Relaxed surfaces of Sr3Al2O6 (R-3)

Miller indices refer to the conventional cell with roughly a = 11.2 Å, c = 13.8 Å. A slab's termination, or an adsorbate's site, needn't be the most stable one. Unless it was free, the lattice is the bulk crystal's, which may come from another functional.

A (10-11) slab (12 Al, 36 O and 18 Sr atoms), relaxed in r2SCAN+rVV10 with the first 28 atoms held:
66
Lattice="7.95 0 0 -0.0717 7.9497 0 0 0 31.2988" pbc="T T F"
O 6.158 1.668 12.094
Al 2.226 2.079 13.422
Al 5.82 5.773 13.354
Al 5.648 2.349 13.622
O 6.048 4.056 13.618
Sr 1.844 6.051 13.697
O 3.929 2.086 13.837
O 7.377 6.384 13.833
O 1.54 3.611 13.912
O 1.755 0.517 14.028
O 4.282 6.269 14.021
O 6.245 1.883 15.189
Sr 3.903 0.071 15.649
Sr 7.878 0.071 15.649
Sr 3.867 4.046 15.649
Sr 7.842 4.046 15.649
O 1.49 6.209 16.11
O 3.453 1.823 17.278
O 5.98 7.575 17.27
O 6.195 4.481 17.387
O 0.358 1.708 17.465
O 3.805 6.005 17.462
Sr 5.891 2.041 17.601
O 1.687 4.036 17.681
Al 2.087 5.743 17.677
Al 1.915 2.319 17.945
Al 5.509 6.013 17.877
O 1.577 6.424 19.204
Sr 0.306 7.547 8.056
O 1.859 5.911 8.215
Sr 3.726 4.13 8.322
O 6.254 7.409 9.223
O 3.61 1.896 9.32
O 5.964 4.355 9.348
O 0.552 1.484 9.418
Sr 6.057 1.906 9.598
Al 2.143 5.669 9.922
Al 2.027 2.204 10.032
Al 5.591 5.966 9.953
O 3.842 6.063 10.03
O 1.87 3.941 10.055
O 1.34 6.31 11.294
Sr 3.981 0.084 11.635
Sr 7.821 4.179 11.638
O 6.009 6.156 11.646
O 2.023 1.701 11.711
Sr 7.933 0.093 11.892
Sr 7.831 0.121 19.473
Sr 3.882 0.141 19.597
O 1.78 1.814 19.641
Sr 7.771 4.069 19.568
O 5.909 6.301 19.578
O 6.19 1.788 19.965
O 5.848 4.173 21.31
Al 5.78 5.922 21.293
O 3.813 2.047 21.354
Al 2.059 2.097 21.358
Al 5.469 2.496 21.384
Sr 1.8 6.144 21.666
O 1.253 3.614 21.76
O 4.29 6.704 21.803
O 7.352 6.148 22.05
O 1.86 0.587 22.243
O 5.967 2.043 23.016
Sr 4.11 0.581 23.237
Sr 7.375 3.917 23.178

A (10-11) slab (12 Al, 36 O and 18 Sr atoms), relaxed in r2SCAN+rVV10 with the first 27 atoms held:
66
Lattice="7.95 0 0 -0.0717 7.9497 0 0 0 30.0395" pbc="T T F"
Sr 5.891 2.041 11.948
O 1.687 4.036 12.027
Al 2.087 5.743 12.023
Al 5.509 6.013 12.223
Al 1.915 2.319 12.291
O 1.577 6.424 13.551
O 5.756 6.243 13.942
Sr 3.867 0.107 13.97
Sr 7.842 0.107 13.97
O 1.907 1.92 13.998
Sr 7.807 4.081 13.97
O 6.087 1.739 14.39
Al 5.748 5.844 15.649
Al 2.154 2.15 15.718
Al 5.576 2.42 15.918
O 5.976 4.127 15.914
Sr 1.772 6.122 15.993
O 3.858 2.157 16.132
O 7.305 6.455 16.129
O 1.469 3.682 16.208
O 1.683 0.588 16.324
O 4.21 6.34 16.317
O 6.173 1.954 17.484
Sr 3.832 0.142 17.945
Sr 7.807 0.142 17.945
Sr 3.796 4.117 17.945
Sr 7.771 4.117 17.945
O 5.807 3.859 7.098
O 4.061 1.651 7.937
Al 5.591 2.399 7.935
Al 5.782 5.395 7.867
Sr 1.759 5.963 7.886
Al 2.372 1.932 8.047
O 1.649 0.429 8.277
O 7.289 5.938 8.421
O 1.933 3.504 8.532
O 4.266 5.858 8.514
O 6.35 2.153 9.433
Sr 7.834 0.015 9.94
Sr 3.789 7.787 10.016
Sr 0.029 3.991 10.087
Sr 3.765 4.043 10.236
O 1.59 6.21 10.387
O 3.423 1.809 11.513
O 5.912 7.566 11.498
O 0.377 1.715 11.697
O 6.191 4.487 11.685
O 3.803 5.975 11.831
O 1.642 6.37 18.378
O 5.772 4.639 19.15
O 3.321 1.901 19.541
O 0.266 2.014 19.484
O 6.076 7.65 19.592
Sr 5.779 2.251 19.956
O 1.76 4.215 19.975
Al 2.129 5.934 20.016
O 3.81 6.384 20.075
Al 1.785 2.456 20.221
Al 5.56 6.061 20.187
O 1.466 6.552 21.513
Sr 7.619 0.163 21.671
O 6.426 5.805 21.689
Sr 3.482 0.382 21.834
O 1.597 2.011 21.911
Sr 0.337 4.449 22.083
O 5.62 1.387 22.156

A (01-12) slab (12 Al, 36 O and 18 Sr atoms), relaxed in r2SCAN+rVV10 with the first 24 atoms held:
66
Lattice="7.95 0 0 0 11.1922 0 0 0 27.5582" pbc="T T F"
O 6.052 4.131 11.78
O 6.245 7.199 11.919
O 1.54 9.322 12.247
O 1.648 1.947 12.324
O 6.048 9.844 12.356
O 5.827 1.542 12.472
O 3.453 5.673 13.346
Al 5.82 0.048 13.389
O 0.358 5.459 13.397
Sr 5.891 5.596 13.729
Sr 1.844 0 13.829
Sr 3.867 2.798 13.779
Sr 7.842 2.798 13.779
Sr 3.867 8.394 13.779
Sr 7.842 8.394 13.779
O 7.377 0.137 14.161
Al 1.915 5.548 14.169
O 4.282 11.116 14.212
O 1.907 4.054 15.087
O 6.087 3.649 15.234
O 1.687 6.944 15.202
O 6.195 7.467 15.311
O 1.49 9.59 15.64
O 1.683 1.465 15.778
O 0.344 0.212 7.729
O 3.55 0.155 7.651
Sr 5.955 10.584 7.993
Sr 0.11 2.471 8.425
Al 1.967 11.042 8.425
Sr 3.903 2.265 8.474
O 1.936 1.312 9.536
O 6.045 1.939 9.513
O 1.838 9.718 9.516
O 6.406 9.279 9.719
O 1.274 3.838 9.947
O 1.846 6.929 10.465
Al 2.102 2.559 10.799
O 3.821 2.995 10.812
Al 2.256 8.581 10.773
Sr 0.036 10.804 10.898
Sr 7.942 5.666 11.013
Sr 3.811 5.777 11.003
Al 5.549 2.614 11.115
Al 5.657 8.65 11.145
O 3.946 8.363 11.223
Al 2.068 8.15 16.408
Sr 7.782 0.059 16.545
O 3.84 2.722 16.546
Al 2.144 3.005 16.461
Sr 7.71 5.282 16.545
Sr 4.07 0.199 16.6
O 3.819 8.479 16.6
Al 5.56 8.152 16.737
Al 5.533 3.004 16.819
O 6.019 1.381 17.145
O 6.233 9.524 17.587
O 1.293 3.795 17.748
O 5.985 4.212 17.995
O 5.753 6.968 18.038
O 1.6 7.616 18.067
Sr 3.766 7.883 19.043
Al 5.749 5.499 19.117
Sr 7.522 8.152 19.126
Sr 1.696 5.04 19.537
O 4.129 5.764 19.845
O 7.333 5.911 19.877

A (0001) slab (18 Al, 54 O and 27 Sr atoms), relaxed in r2SCAN+rVV10 with the first 37 atoms held:
99
Lattice="11.1922 0 0 -5.5961 9.6927 0 0 0 29.059" pbc="T T F"
Sr 0 0 12.097
Al -2.553 4.933 12.331
Al 2.601 5.016 12.331
Al -0.048 9.437 12.331
O 5.459 1.46 12.611
O 7.199 3.998 12.611
O 4.131 4.235 12.611
O -1.348 3.903 13.082
O 2.89 6.574 13.082
O -1.542 8.909 13.082
Sr 2.798 1.615 13.193
Sr 8.394 1.615 13.193
Sr 5.596 6.462 13.193
O 1.542 4.015 13.304
O -2.89 6.35 13.304
O 1.348 9.02 13.304
O 0.137 1.771 13.774
O -4.131 8.688 13.774
O 3.993 8.926 13.774
Al 0.048 3.486 14.054
Al -2.601 7.908 14.054
Al 2.553 7.991 14.054
Sr 5.596 3.231 14.289
O 7.467 2.062 15.398
O 3.649 2.195 15.398
O 5.673 5.435 15.398
Sr 0 0 15.508
Sr 5.596 0 15.508
Sr -2.798 4.846 15.508
Sr 2.798 4.846 15.508
O -0.077 4.258 15.619
O 1.947 7.498 15.619
O -1.871 7.63 15.619
Sr 0 6.462 16.728
Al 3.043 1.702 16.962
Al 8.197 1.785 16.962
Al 5.548 6.206 16.962
O -0.935 4.556 7.689
O 2.118 6.605 7.689
O -1.183 8.225 7.689
Al -0.242 3.059 7.994
Al 3.068 7.953 7.994
Al -2.826 8.373 7.994
O 1.362 2.984 8.565
O -3.693 7.022 8.565
O 2.331 9.38 8.565
O 2.283 0.139 8.652
Sr 5.469 0.531 8.722
O 9.93 1.908 8.652
Sr 7.998 4.471 8.722
Sr 3.321 4.691 8.722
Sr 0 6.462 8.734
O 4.575 7.646 8.652
O 7.207 2.238 9.339
O 3.931 2.332 9.339
O 5.65 5.122 9.339
Al 8.568 1.152 9.427
Al 2.31 1.697 9.427
Al 5.91 6.844 9.427
O 1.926 5.331 10.727
O -1.942 5.359 10.727
O 0.016 8.695 10.727
Sr 5.596 3.231 10.911
O 9.003 0.613 11.032
O 1.625 1.59 11.032
Sr 0.16 3.553 11.035
O 6.16 7.49 11.032
Sr -2.599 7.778 11.035
Sr 2.439 8.054 11.035
O 9.512 0.708 17.2
O 1.453 1.101 17.2
O 5.823 7.884 17.2
O 4.165 0.449 17.545
O 8.721 3.383 17.545
O 3.902 5.861 17.545
Sr 0.124 3.166 17.875
Sr -2.916 8.003 17.875
Sr 2.793 8.217 17.875
O 6.916 1.122 18.056
O 3.109 3.142 18.056
O 6.763 5.429 18.056
O 1.377 5.328 18.537
O -1.67 5.836 18.537
O 0.293 8.221 18.537
Al 5.503 0.233 18.714
Al 8.239 4.649 18.714
Al 3.047 4.811 18.714
Sr 0 0 18.833
Sr 5.596 3.231 19.367
O -0.012 2.077 19.998
Sr 0 6.462 20.049
O 3.804 8.644 19.998
O -3.791 8.665 19.998
O 4.974 1.031 20.159
Sr 2.544 1.227 20.232
Sr 8.857 1.59 20.232
O 7.813 3.792 20.159
O 4.002 4.87 20.159
Sr 5.387 6.876 20.232
